Relaxed structures from a DFT study of the hcp Ru(0001) / 7.2 O atoms per nm² / CsCl-type RuAl(110) junction

They can include metastable forms and reference structures, such as a clean host or a free molecule. Learned potentials proposed many of the starting structures, and made any amorphous part.

The stack (Al39O7Ru114), relaxed in r2SCAN under constraints:
160
Lattice="7.231 0 0 2.4955 13.5281 0 0 0 33" pbc="T T F"
Ru 4.129 0.6 6.5
Ru 6.705 1.501 6.5
Ru 2.051 2.403 6.5
Ru 4.628 3.305 6.5
Ru 7.204 4.207 6.5
Ru 2.55 5.109 6.5
Ru 5.127 6.011 6.5
Ru 7.704 6.913 6.5
Ru 3.049 7.815 6.5
Ru 5.626 8.716 6.5
Ru 8.203 9.618 6.5
Ru 3.548 10.52 6.5
Ru 6.125 11.422 6.5
Ru 8.702 12.324 6.5
Ru 4.048 13.226 6.5
Ru 7.23 0.002 8.614
Ru 2.576 0.903 8.614
Ru 5.153 1.805 8.614
Ru 7.73 2.707 8.614
Ru 3.075 3.609 8.614
Ru 5.652 4.511 8.614
Ru 8.229 5.413 8.614
Ru 3.574 6.315 8.614
Ru 6.151 7.217 8.614
Ru 8.728 8.118 8.614
Ru 4.073 9.02 8.614
Ru 6.65 9.922 8.614
Ru 9.227 10.824 8.614
Ru 4.573 11.726 8.614
Ru 7.149 12.628 8.614
Ru 4.13 0.58 10.717
Ru 6.704 1.488 10.713
Ru 2.058 2.4 10.715
Ru 4.637 3.301 10.715
Ru 7.213 4.223 10.728
Ru 2.553 5.133 10.716
Ru 5.128 6.034 10.733
Ru 7.708 6.93 10.739
Ru 3.051 7.834 10.748
Ru 5.622 8.726 10.74
Ru 8.197 9.628 10.745
Ru 3.543 10.514 10.726
Ru 6.123 11.408 10.734
Ru 8.692 12.302 10.726
Ru 4.04 13.203 10.711
Ru 2.565 0.856 12.807
Ru 5.144 1.786 12.825
Ru 0.5 2.703 12.818
Ru 3.076 3.632 12.788
Ru 5.66 4.521 12.807
Ru 9.717 13.497 12.807
Ru 1.031 5.453 12.856
Ru 3.572 6.346 12.874
Ru 6.173 7.256 12.882
Ru 8.732 8.144 12.87
Ru 4.08 9.034 12.9
Ru 6.645 9.932 12.904
Ru 9.206 10.814 12.933
Ru 4.571 11.711 12.866
Ru 7.143 12.594 12.854
Ru 2.102 2.375 14.791
Ru 4.629 3.313 14.778
Ru 7.222 4.26 14.822
Ru 5.185 6.012 14.84
Ru 4.083 0.603 14.934
Ru 6.729 1.424 14.853
Ru 2.588 5.065 14.9
Ru 7.747 6.963 14.975
Ru 3.045 7.87 15.025
Ru 5.627 8.726 15.013
Ru 3.545 10.533 15.004
Ru 8.669 12.337 15.006
Ru 3.996 13.216 14.965
Ru 8.18 9.621 15.092
Ru 6.082 11.429 15.054
Al 0.807 2.714 16.804
O 4.707 3.331 16.772
Al 5.089 1.644 17.03
O 7.31 4.319 17.038
O 5.301 6.006 16.972
Al 2.507 0.677 17.116
O 2.74 5.073 17.146
Ru 7.075 12.579 17.101
Ru 9.678 13.431 17.144
Al 3.63 6.623 17.2
Ru 4.016 9.152 17.172
Ru 9.123 10.884 17.172
Ru 4.497 11.704 17.195
Al 6.308 7.533 17.348
Ru 1.571 8.275 17.274
Ru 6.649 10.06 17.253
Al 1.131 5.755 17.355
O 6.763 1.847 17.736
Al 5.626 4.427 17.719
O 2.049 2.276 17.999
O 4.401 1.701 18.728
Ru 3.032 10.103 19.399
Ru 7.961 11.784 19.408
Ru 3.029 5.125 19.54
Ru 7.764 6.753 19.537
Ru 5.351 8.447 19.482
Ru 0.554 1.651 19.553
Al 2.998 2.618 19.574
Al 7.816 9.266 19.579
Al 5.499 10.952 19.556
Al 3.16 12.612 19.6
Ru 5.572 13.433 19.575
Al 2.952 7.62 19.651
Al 5.467 0.714 19.832
Ru 5.437 3.422 19.896
Al 7.808 4.274 19.852
Al 5.419 5.945 19.88
Al 1.8 0.785 21.743
Al 1.814 5.899 21.735
Ru 1.821 8.45 21.732
Al 4.248 9.287 21.728
Ru 6.676 10.117 21.704
Al 9.095 10.951 21.726
Ru 4.284 11.783 21.699
Ru 4.185 1.646 21.799
Al 6.673 2.462 21.832
Ru 1.831 3.317 21.751
Al 4.174 4.256 21.815
Ru 4.198 6.786 21.791
Al 6.633 7.597 21.758
Al 6.704 12.626 21.752
Ru 9.136 13.456 21.766
Ru 6.64 5.06 21.854
Al 5.407 0.816 23.882
Ru 0.591 1.662 23.882
Al 3.007 2.507 23.882
Ru 5.422 3.353 23.882
Al 7.838 4.198 23.882
Ru 3.023 5.044 23.882
Al 5.438 5.889 23.882
Ru 7.854 6.735 23.882
Al 3.039 7.58 23.882
Ru 5.454 8.426 23.882
Al 7.87 9.271 23.882
Ru 3.055 10.117 23.882
Al 5.47 10.962 23.882
Ru 7.886 11.808 23.882
Al 3.071 12.653 23.882
Ru 5.486 13.499 23.882
Al 1.791 0.816 26.014
Ru 4.207 1.662 26.014
Al 6.622 2.507 26.014
Ru 1.807 3.353 26.014
Al 4.223 4.198 26.014
Ru 6.638 5.044 26.014
Al 1.823 5.889 26.014
Ru 4.239 6.735 26.014
Al 6.654 7.58 26.014
Ru 1.839 8.426 26.014
Al 4.255 9.271 26.014
Ru 6.67 10.117 26.014
Al 9.086 10.962 26.014
Ru 4.271 11.808 26.014
Al 6.686 12.653 26.014
Ru 9.102 13.499 26.014

The stack (Al39O7Ru114), relaxed in r2SCAN under constraints:
160
Lattice="7.231 0 0 2.4955 13.5281 0 0 0 33" pbc="T T F"
Ru 4.129 0.6 6.5
Ru 6.705 1.501 6.5
Ru 2.051 2.403 6.5
Ru 4.628 3.305 6.5
Ru 7.204 4.207 6.5
Ru 2.55 5.109 6.5
Ru 5.127 6.011 6.5
Ru 7.704 6.913 6.5
Ru 3.049 7.815 6.5
Ru 5.626 8.716 6.5
Ru 8.203 9.618 6.5
Ru 3.548 10.52 6.5
Ru 6.125 11.422 6.5
Ru 8.702 12.324 6.5
Ru 4.048 13.226 6.5
Ru 7.23 0.002 8.614
Ru 2.576 0.903 8.614
Ru 5.153 1.805 8.614
Ru 7.73 2.707 8.614
Ru 3.075 3.609 8.614
Ru 5.652 4.511 8.614
Ru 8.229 5.413 8.614
Ru 3.574 6.315 8.614
Ru 6.151 7.217 8.614
Ru 8.728 8.118 8.614
Ru 4.073 9.02 8.614
Ru 6.65 9.922 8.614
Ru 9.227 10.824 8.614
Ru 4.573 11.726 8.614
Ru 7.149 12.628 8.614
Ru 4.142 0.597 10.72
Ru 6.712 1.513 10.726
Ru 2.055 2.425 10.721
Ru 4.636 3.325 10.728
Ru 7.207 4.227 10.74
Ru 2.555 5.128 10.741
Ru 5.124 6.02 10.741
Ru 7.7 6.923 10.744
Ru 3.043 7.81 10.726
Ru 5.623 8.704 10.735
Ru 8.196 9.597 10.725
Ru 3.541 10.501 10.721
Ru 6.121 11.406 10.718
Ru 8.704 12.313 10.72
Ru 4.051 13.22 10.715
Ru 7.223 0.003 12.818
Ru 2.593 0.906 12.788
Ru 5.177 1.826 12.816
Ru 0.505 2.739 12.844
Ru 6.649 9.879 12.848
Ru 9.212 10.791 12.821
Ru 4.552 11.675 12.825
Ru 7.15 12.601 12.824
Ru 3.099 3.653 12.854
Ru 5.67 4.545 12.886
Ru 1.014 5.44 12.863
Ru 3.576 6.329 12.897
Ru 6.152 7.23 12.896
Ru 8.714 8.11 12.936
Ru 4.071 9.005 12.865
Ru 4.178 0.61 14.77
Ru 6.731 1.509 14.849
Ru 2.103 2.403 14.795
Ru 4.096 13.198 14.763
Ru 4.704 3.306 14.88
Ru 6.081 11.359 14.88
Ru 8.738 12.284 14.878
Ru 7.255 4.262 14.967
Ru 2.564 5.151 15.022
Ru 5.13 6.027 15
Ru 3.055 7.822 15.014
Ru 8.172 9.644 15.026
Ru 3.476 10.492 14.976
Ru 7.691 6.912 15.086
Ru 5.587 8.719 15.067
O 4.35 0.608 16.773
O 4.258 13.168 16.814
O 6.889 1.433 16.94
O 2.211 2.363 16.899
Al 7.134 12.381 16.94
O 4.804 3.296 16.973
Ru 6.566 9.858 17.124
Al 7.732 2.94 17.212
Al 3.162 3.865 17.25
Ru 3.531 6.417 17.175
Ru 6.164 7.329 17.237
Ru 8.673 8.142 17.168
Ru 4.002 8.94 17.227
Al 4.41 11.382 17.162
Al 2.455 13.267 17.194
Al 5.789 4.779 17.287
Ru 1.08 5.522 17.26
Ru 9.061 10.811 17.262
Al 2.855 0.866 17.608
O 6.188 12.709 18.573
O 1.527 0.759 18.861
Ru 2.655 7.456 19.414
Ru 7.58 9.116 19.398
Ru 7.442 4.057 19.453
Ru 5 5.778 19.469
Al 2.776 9.993 19.55
Ru 5.192 10.793 19.516
Al 7.442 6.614 19.569
Al 5.117 8.293 19.551
Al 7.632 11.616 19.617
Ru 5.026 0.708 19.682
Al 5.053 3.236 19.71
Al 2.614 4.969 19.651
Ru 2.715 12.525 19.663
Al 7.378 1.59 19.804
Ru 2.656 2.465 19.783
Al 5.109 13.302 20.001
Al 6.263 4.929 21.717
Ru 1.453 5.799 21.716
Al 3.885 6.616 21.721
Ru 6.305 7.454 21.696
Al 8.721 8.306 21.723
Ru 3.91 9.13 21.68
Al 6.335 9.958 21.723
Ru 8.744 10.808 21.712
Al 3.87 1.543 21.804
Ru 6.254 2.402 21.8
Al 1.409 3.281 21.803
Ru 3.854 4.104 21.757
Al 3.925 11.647 21.781
Ru 6.371 12.482 21.817
Al 8.743 13.374 21.767
Ru 1.412 0.705 21.88
Ru 5.052 0.695 23.878
Al 7.468 1.541 23.878
Ru 2.653 2.386 23.878
Al 5.068 3.232 23.878
Ru 7.484 4.077 23.878
Al 2.669 4.923 23.878
Ru 5.084 5.769 23.878
Al 7.5 6.614 23.878
Ru 2.685 7.46 23.878
Al 5.1 8.305 23.878
Ru 7.516 9.151 23.878
Al 2.701 9.996 23.878
Ru 5.116 10.842 23.878
Al 7.532 11.687 23.878
Ru 2.717 12.533 23.878
Al 5.132 13.378 23.878
Ru 1.437 0.695 26.009
Al 3.853 1.541 26.009
Ru 6.268 2.386 26.009
Al 1.453 3.232 26.009
Ru 3.868 4.077 26.009
Al 6.284 4.923 26.009
Ru 1.469 5.769 26.009
Al 3.884 6.614 26.009
Ru 6.3 7.46 26.009
Al 8.716 8.305 26.009
Ru 3.9 9.151 26.009
Al 6.316 9.996 26.009
Ru 8.732 10.842 26.009
Al 3.916 11.687 26.009
Ru 6.332 12.533 26.009
Al 8.748 13.378 26.009

The stack (Al39O7Ru114), relaxed in r2SCAN under constraints:
160
Lattice="7.231 0 0 2.4955 13.5281 0 0 0 33" pbc="T T F"
Ru 4.129 0.6 6.5
Ru 6.705 1.501 6.5
Ru 2.051 2.403 6.5
Ru 4.628 3.305 6.5
Ru 7.204 4.207 6.5
Ru 2.55 5.109 6.5
Ru 5.127 6.011 6.5
Ru 7.704 6.913 6.5
Ru 3.049 7.815 6.5
Ru 5.626 8.716 6.5
Ru 8.203 9.618 6.5
Ru 3.548 10.52 6.5
Ru 6.125 11.422 6.5
Ru 8.702 12.324 6.5
Ru 4.048 13.226 6.5
Ru 7.23 0.002 8.614
Ru 2.576 0.903 8.614
Ru 5.153 1.805 8.614
Ru 7.73 2.707 8.614
Ru 3.075 3.609 8.614
Ru 5.652 4.511 8.614
Ru 8.229 5.413 8.614
Ru 3.574 6.315 8.614
Ru 6.151 7.217 8.614
Ru 8.728 8.118 8.614
Ru 4.073 9.02 8.614
Ru 6.65 9.922 8.614
Ru 9.227 10.824 8.614
Ru 4.573 11.726 8.614
Ru 7.149 12.628 8.614
Ru 4.123 0.585 10.732
Ru 6.703 1.489 10.722
Ru 2.046 2.388 10.724
Ru 4.628 3.294 10.726
Ru 7.206 4.192 10.728
Ru 2.545 5.11 10.718
Ru 5.126 6.019 10.719
Ru 7.708 6.926 10.724
Ru 3.049 7.841 10.723
Ru 5.625 8.744 10.738
Ru 8.198 9.632 10.735
Ru 3.547 10.534 10.742
Ru 6.123 11.425 10.728
Ru 8.702 12.321 10.74
Ru 4.047 13.212 10.729
Ru 3.052 3.59 12.816
Ru 5.65 4.507 12.814
Ru 8.225 5.409 12.812
Ru 3.553 6.34 12.809
Ru 6.147 7.262 12.819
Ru 2.57 0.881 12.85
Ru 5.155 1.747 12.853
Ru 0.492 2.668 12.855
Ru 1.51 8.153 12.867
Ru 4.077 9.051 12.858
Ru 6.65 9.947 12.89
Ru 2.003 10.843 12.883
Ru 4.581 11.73 12.932
Ru 7.157 12.615 12.876
Ru 2.506 13.504 12.864
Ru 4.613 3.246 14.783
Ru 7.231 4.185 14.825
Ru 2.548 5.086 14.8
Ru 5.094 6.076 14.772
Ru 7.7 6.909 14.813
Ru 2.067 2.347 14.917
Ru 3.096 7.87 14.913
Ru 4.1 0.585 15.007
Ru 6.685 1.44 14.955
Ru 5.623 8.748 15.004
Ru 8.208 9.627 14.988
Ru 3.562 10.533 15.037
Ru 6.143 11.418 15.033
Ru 8.722 12.333 15.045
Ru 4.053 13.238 15.06
O 2.606 4.861 16.805
O 4.986 6.197 16.785
O 4.635 3.197 16.862
O 7.595 6.816 16.896
O 7.287 4.169 16.997
Al 0.463 2.357 17.147
Al 5.587 4.63 17.054
Al 1.57 8.246 17.121
Ru 2.052 10.86 17.136
Ru 6.705 9.967 17.186
Ru 7.177 12.523 17.158
Ru 2.557 13.354 17.205
Ru 2.54 0.829 17.291
Al 5.093 1.475 17.307
Ru 4.077 9.145 17.266
Ru 4.656 11.655 17.252
Al 2.931 3.291 17.53
Al 5.975 7.482 17.453
Al 1.255 5.495 17.725
O 2.374 7.038 18.236
O 5.31 4.605 18.794
Ru 8.74 9.65 19.434
Ru 6.379 1.119 19.468
Ru 4.043 7.86 19.537
Ru 6.313 11.241 19.48
Ru 3.947 12.891 19.472
Al 3.894 0.194 19.564
Al 8.743 12.112 19.565
Al 1.58 1.842 19.657
Ru 3.957 2.67 19.726
Al 6.426 8.723 19.745
Al 3.94 10.384 19.655
Ru 1.585 4.358 19.848
Al 3.951 5.278 19.844
Ru 6.455 6.186 19.793
Al 6.412 3.564 19.85
Al 1.577 7.018 19.881
Al 2.788 8.716 21.746
Ru 2.773 11.234 21.743
Ru 7.616 12.913 21.733
Al 0.312 0.212 21.764
Ru 2.737 1.035 21.766
Al 5.183 1.893 21.826
Ru 7.59 2.722 21.832
Ru 2.804 6.156 21.84
Al 5.204 7.034 21.821
Ru 7.623 7.886 21.832
Ru 5.186 9.549 21.759
Al 7.601 10.4 21.758
Al 5.192 12.061 21.773
Al 2.803 3.568 21.888
Ru 5.188 4.448 21.883
Al 7.603 5.323 21.89
Al 3.945 0.226 23.925
Ru 6.361 1.071 23.925
Al 1.545 1.917 23.925
Ru 3.961 2.763 23.925
Al 6.377 3.608 23.925
Ru 1.561 4.454 23.925
Al 3.977 5.299 23.925
Ru 6.393 6.145 23.925
Al 1.577 6.99 23.925
Ru 3.993 7.836 23.925
Al 6.409 8.681 23.925
Ru 8.824 9.527 23.925
Al 4.009 10.372 23.925
Ru 6.425 11.218 23.925
Al 8.84 12.063 23.925
Ru 4.025 12.909 23.925
Al 0.33 0.226 26.057
Ru 2.745 1.071 26.057
Al 5.161 1.917 26.057
Ru 7.576 2.763 26.057
Al 2.761 3.608 26.057
Ru 5.177 4.454 26.057
Al 7.592 5.299 26.057
Ru 2.777 6.145 26.057
Al 5.193 6.99 26.057
Ru 7.608 7.836 26.057
Al 2.793 8.681 26.057
Ru 5.209 9.527 26.057
Al 7.624 10.372 26.057
Ru 2.809 11.218 26.057
Al 5.225 12.063 26.057
Ru 7.64 12.909 26.057

The stack (Al39O7Ru114), relaxed in r2SCAN under constraints:
160
Lattice="7.231 0 0 2.4955 13.5281 0 0 0 33" pbc="T T F"
Ru 4.129 0.6 6.5
Ru 6.705 1.501 6.5
Ru 2.051 2.403 6.5
Ru 4.628 3.305 6.5
Ru 7.204 4.207 6.5
Ru 2.55 5.109 6.5
Ru 5.127 6.011 6.5
Ru 7.704 6.913 6.5
Ru 3.049 7.815 6.5
Ru 5.626 8.716 6.5
Ru 8.203 9.618 6.5
Ru 3.548 10.52 6.5
Ru 6.125 11.422 6.5
Ru 8.702 12.324 6.5
Ru 4.048 13.226 6.5
Ru 7.23 0.002 8.614
Ru 2.576 0.903 8.614
Ru 5.153 1.805 8.614
Ru 7.73 2.707 8.614
Ru 3.075 3.609 8.614
Ru 5.652 4.511 8.614
Ru 8.229 5.413 8.614
Ru 3.574 6.315 8.614
Ru 6.151 7.217 8.614
Ru 8.728 8.118 8.614
Ru 4.073 9.02 8.614
Ru 6.65 9.922 8.614
Ru 9.227 10.824 8.614
Ru 4.573 11.726 8.614
Ru 7.149 12.628 8.614
Ru 4.133 0.582 10.713
Ru 6.709 1.502 10.717
Ru 2.062 2.42 10.721
Ru 4.632 3.33 10.716
Ru 7.206 4.228 10.729
Ru 2.552 5.135 10.736
Ru 5.127 6.022 10.741
Ru 7.698 6.927 10.741
Ru 3.044 7.819 10.734
Ru 5.622 8.708 10.738
Ru 8.196 9.601 10.728
Ru 3.544 10.505 10.726
Ru 6.119 11.403 10.728
Ru 8.701 12.304 10.721
Ru 4.056 13.213 10.708
Ru 2.567 0.89 12.788
Ru 5.148 1.814 12.781
Ru 0.51 2.722 12.834
Ru 3.09 3.654 12.847
Ru 9.217 10.791 12.83
Ru 7.149 12.592 12.834
Ru 2.508 13.512 12.808
Ru 5.664 4.537 12.875
Ru 8.231 5.444 12.858
Ru 3.588 6.336 12.885
Ru 6.153 7.23 12.906
Ru 8.71 8.119 12.937
Ru 4.079 9.022 12.88
Ru 6.647 9.886 12.863
Ru 4.551 11.708 12.855
Ru 4.147 0.598 14.756
Ru 6.732 1.483 14.806
Ru 2.091 2.38 14.829
Ru 4.686 3.273 14.847
Ru 7.25 4.226 14.895
Ru 6.059 11.4 14.935
Ru 8.747 12.297 14.901
Ru 4.056 13.255 14.864
Ru 2.534 5.197 14.973
Ru 5.15 6.006 15.018
Ru 3.07 7.842 15.008
Ru 8.173 9.657 15.024
Ru 3.489 10.538 15.009
Ru 7.695 6.893 15.095
Ru 5.6 8.722 15.069
O 4.391 0.53 16.747
Al 0.535 2.383 16.901
O 4.664 3.244 17.025
Al 7.141 12.347 16.977
Al 3.006 4.033 17.055
Ru 8.687 8.187 17.146
Ru 6.603 9.837 17.126
Al 2.5 13.291 17.123
Ru 3.576 6.481 17.152
Ru 4.037 9.002 17.22
Al 4.485 11.477 17.19
O 2.294 2.385 17.339
Al 5.642 4.785 17.289
Ru 6.207 7.338 17.268
Ru 9.125 10.809 17.259
O 7.213 3.949 17.459
Ru 1.193 5.689 17.491
Al 3.995 1.775 17.812
O 4.158 13.137 17.91
O 6.886 1.308 18.013
O 6.504 12.514 18.698
Ru 2.655 7.424 19.401
Ru 7.599 9.081 19.403
Ru 5.015 5.758 19.495
Ru 7.508 4.112 19.607
Al 5.132 8.265 19.556
Al 2.827 9.924 19.562
Ru 5.264 10.746 19.572
Ru 2.802 12.403 19.63
Al 5.116 13.43 19.591
Ru 5.124 0.649 19.736
Ru 2.632 2.462 19.688
Al 2.661 4.972 19.689
Al 7.436 6.607 19.672
Al 7.735 11.535 19.655
Al 7.471 1.537 19.777
Al 5.095 3.25 19.869
Al 6.298 4.909 21.748
Al 3.899 6.598 21.739
Ru 6.318 7.446 21.726
Al 8.753 8.269 21.733
Ru 3.943 9.106 21.685
Al 6.371 9.957 21.75
Ru 8.785 10.772 21.739
Ru 6.363 12.497 21.748
Ru 1.494 0.657 21.762
Al 3.89 1.517 21.779
Ru 6.309 2.354 21.805
Al 1.45 3.233 21.798
Ru 3.867 4.075 21.802
Ru 1.482 5.763 21.753
Al 3.966 11.636 21.762
Al 8.821 13.31 21.792
Ru 5.085 0.665 23.878
Al 7.501 1.511 23.878
Ru 2.686 2.356 23.878
Al 5.101 3.202 23.878
Ru 7.517 4.047 23.878
Al 2.702 4.893 23.878
Ru 5.117 5.738 23.878
Al 7.533 6.584 23.878
Ru 2.718 7.429 23.878
Al 5.133 8.275 23.878
Ru 7.549 9.12 23.878
Al 2.734 9.966 23.878
Ru 5.149 10.811 23.878
Al 7.565 11.657 23.878
Ru 2.75 12.502 23.878
Al 5.165 13.348 23.878
Ru 1.47 0.665 26.01
Al 3.886 1.511 26.01
Ru 6.301 2.356 26.01
Al 1.486 3.202 26.01
Ru 3.902 4.047 26.01
Al 6.317 4.893 26.01
Ru 1.502 5.738 26.01
Al 3.918 6.584 26.01
Ru 6.333 7.429 26.01
Al 8.749 8.275 26.01
Ru 3.934 9.12 26.01
Al 6.349 9.966 26.01
Ru 8.765 10.811 26.01
Al 3.95 11.657 26.01
Ru 6.365 12.502 26.01
Al 8.781 13.348 26.01

The stack (Al39O7Ru114), relaxed in r2SCAN under constraints:
160
Lattice="7.231 0 0 2.4955 13.5281 0 0 0 33" pbc="T T F"
Ru 4.129 0.6 6.5
Ru 6.705 1.501 6.5
Ru 2.051 2.403 6.5
Ru 4.628 3.305 6.5
Ru 7.204 4.207 6.5
Ru 2.55 5.109 6.5
Ru 5.127 6.011 6.5
Ru 7.704 6.913 6.5
Ru 3.049 7.815 6.5
Ru 5.626 8.716 6.5
Ru 8.203 9.618 6.5
Ru 3.548 10.52 6.5
Ru 6.125 11.422 6.5
Ru 8.702 12.324 6.5
Ru 4.048 13.226 6.5
Ru 7.23 0.002 8.614
Ru 2.576 0.903 8.614
Ru 5.153 1.805 8.614
Ru 7.73 2.707 8.614
Ru 3.075 3.609 8.614
Ru 5.652 4.511 8.614
Ru 8.229 5.413 8.614
Ru 3.574 6.315 8.614
Ru 6.151 7.217 8.614
Ru 8.728 8.118 8.614
Ru 4.073 9.02 8.614
Ru 6.65 9.922 8.614
Ru 9.227 10.824 8.614
Ru 4.573 11.726 8.614
Ru 7.149 12.628 8.614
Ru 4.13 0.574 10.723
Ru 6.706 1.488 10.719
Ru 2.048 2.41 10.716
Ru 4.632 3.316 10.717
Ru 7.204 4.227 10.716
Ru 2.551 5.133 10.732
Ru 5.136 6.031 10.726
Ru 7.702 6.932 10.736
Ru 3.051 7.83 10.735
Ru 5.628 8.725 10.748
Ru 8.199 9.613 10.731
Ru 3.547 10.512 10.745
Ru 6.119 11.406 10.728
Ru 8.696 12.305 10.733
Ru 4.039 13.202 10.728
Ru 2.567 0.879 12.793
Ru 5.146 1.786 12.799
Ru 7.708 2.719 12.791
Ru 3.073 3.638 12.814
Ru 5.657 4.561 12.842
Ru 3.612 6.363 12.832
Ru 9.696 13.496 12.843
Ru 8.229 5.443 12.853
Ru 6.16 7.245 12.888
Ru 1.523 8.13 12.901
Ru 4.084 9.022 12.896
Ru 6.658 9.905 12.922
Ru 1.997 10.81 12.882
Ru 4.574 11.674 12.886
Ru 7.151 12.571 12.857
Ru 2.011 2.372 14.745
Ru 4.099 0.576 14.788
Ru 6.687 1.487 14.802
Ru 4.669 3.302 14.794
Ru 7.222 4.198 14.848
Ru 4.025 13.206 14.826
Ru 2.584 5.213 14.901
Ru 5.16 6.035 14.989
Ru 7.711 6.936 14.989
Ru 3.086 7.811 15.048
Ru 8.237 9.61 15.03
Ru 6.123 11.416 15.006
Ru 8.688 12.268 14.999
Ru 5.647 8.72 15.091
Ru 3.534 10.518 15.058
O 1.967 2.391 16.749
O 3.96 0.715 16.803
O 6.676 1.383 16.81
Al 2.978 3.783 16.819
O 7.244 4.147 16.936
O 3.965 13.25 16.939
O 4.676 3.27 16.972
Al 1.069 5.577 17.106
Ru 3.645 6.43 17.213
Ru 6.255 7.281 17.233
Ru 4.13 8.954 17.236
Ru 6.74 9.813 17.162
Al 5.654 4.773 17.315
Ru 1.57 8.095 17.252
Ru 9.172 10.701 17.256
Al 4.535 11.526 17.301
Ru 7.039 12.354 17.466
Al 9.423 13.262 17.467
Al 5.176 1.707 17.643
Al 2.417 1.018 17.667
O 2.25 4.576 18.234
Ru 5.393 5.78 19.54
Ru 2.99 7.501 19.478
Ru 7.884 9.118 19.469
Ru 5.577 10.796 19.486
Al 5.438 8.301 19.586
Al 3.122 9.987 19.56
Ru 5.525 0.64 19.733
Ru 7.858 4.009 19.69
Al 7.789 6.627 19.681
Al 8.024 11.627 19.652
Ru 3.221 12.477 19.66
Ru 3.001 2.236 19.759
Al 3.104 4.962 19.794
Al 5.67 13.257 19.828
Al 0.614 1.487 19.856
Al 5.461 3.223 19.9
Ru 4.282 9.114 21.737
Al 4.269 1.491 21.84
Al 1.826 3.212 21.828
Ru 4.237 4.063 21.838
Al 6.656 4.906 21.781
Ru 1.834 5.755 21.772
Al 4.258 6.6 21.782
Ru 6.67 7.45 21.765
Al 1.862 8.27 21.783
Al 6.706 9.949 21.76
Ru 9.144 10.777 21.758
Al 4.349 11.626 21.807
Ru 6.773 12.448 21.837
Al 9.194 13.319 21.836
Ru 1.862 0.633 21.855
Ru 6.671 2.357 21.875
Ru 5.45 0.653 23.925
Al 0.635 1.498 23.925
Ru 3.051 2.344 23.925
Al 5.466 3.189 23.925
Ru 7.882 4.035 23.925
Al 3.067 4.88 23.925
Ru 5.482 5.726 23.925
Al 7.898 6.571 23.925
Ru 3.083 7.417 23.925
Al 5.498 8.262 23.925
Ru 7.914 9.108 23.925
Al 3.099 9.953 23.925
Ru 5.514 10.799 23.925
Al 7.93 11.644 23.925
Ru 3.114 12.49 23.925
Al 5.53 13.335 23.925
Ru 1.835 0.653 26.056
Al 4.25 1.498 26.056
Ru 6.666 2.344 26.056
Al 1.851 3.189 26.056
Ru 4.266 4.035 26.056
Al 6.682 4.88 26.056
Ru 1.867 5.726 26.056
Al 4.282 6.571 26.056
Ru 6.698 7.417 26.056
Al 1.883 8.262 26.056
Ru 4.298 9.108 26.056
Al 6.714 9.953 26.056
Ru 9.13 10.799 26.056
Al 4.314 11.644 26.056
Ru 6.73 12.49 26.056
Al 9.146 13.335 26.056
